Relaxed surfaces of Mo3S4 (R-3)

Miller indices refer to the conventional cell with roughly a = 9.2 Å, c = 10.9 Å. A slab's termination, or an adsorbate's site, needn't be the most stable one. Unless it was free, the lattice is the bulk crystal's, which may come from another functional.

A (10-11) slab with O added as an adsorbate (12 Mo, 1 O and 16 S atoms), relaxed in RPBE with the first 18 atoms held:
29
Lattice="6.5552 0 0 -0.1439 6.5536 0 0 0 25.959" pbc="T T F"
S 4.675 2.332 6.041
S 1.383 1.249 6.645
Mo 2.585 3.342 6.777
S 3.801 5.447 6.984
S 0.625 4.517 7.668
Mo 3.495 1.157 7.826
Mo 4.917 3.593 8.142
Mo 1.192 2.403 8.795
Mo 2.623 4.87 9.086
S 5.496 1.472 9.198
S 2.345 0.579 9.942
S 4.756 4.831 10.225
Mo 3.595 2.664 10.293
S 1.403 3.708 10.855
S 4.432 2.257 12.604
S 1.08 1.134 13.234
Mo 2.24 3.301 13.166
S 3.491 5.387 13.516
S 0.357 4.436 14.266
Mo 3.212 1.075 14.394
Mo 4.649 3.527 14.71
Mo 1.036 2.333 15.37
Mo 2.41 4.743 15.624
S 5.316 1.336 15.651
S 2.156 0.506 16.571
S 4.474 4.644 16.869
Mo 3.746 2.357 17.205
S 1.515 3.447 17.474
O 4.582 1.972 18.632

A (10-11) slab (12 Mo and 16 S atoms), relaxed in RPBE with the first 18 atoms held:
28
Lattice="6.5552 0 0 -0.1439 6.5536 0 0 0 25.959" pbc="T T F"
S 4.675 2.332 6.041
S 1.383 1.249 6.645
Mo 2.585 3.342 6.777
S 3.801 5.447 6.984
S 0.625 4.517 7.668
Mo 3.495 1.157 7.826
Mo 4.917 3.593 8.142
Mo 1.192 2.403 8.795
Mo 2.623 4.87 9.086
S 5.496 1.472 9.198
S 2.345 0.579 9.942
S 4.756 4.831 10.225
Mo 3.595 2.664 10.293
S 1.403 3.708 10.855
S 4.432 2.257 12.604
S 1.08 1.134 13.234
Mo 2.24 3.301 13.166
S 3.491 5.387 13.516
S 0.362 4.388 14.294
Mo 3.196 1.15 14.435
Mo 4.646 3.543 14.667
Mo 0.921 2.263 15.369
Mo 2.371 4.62 15.661
S 5.214 1.427 15.838
S 2.057 0.402 16.549
Mo 3.264 2.523 16.805
S 4.526 4.558 16.864
S 1.179 3.437 17.522
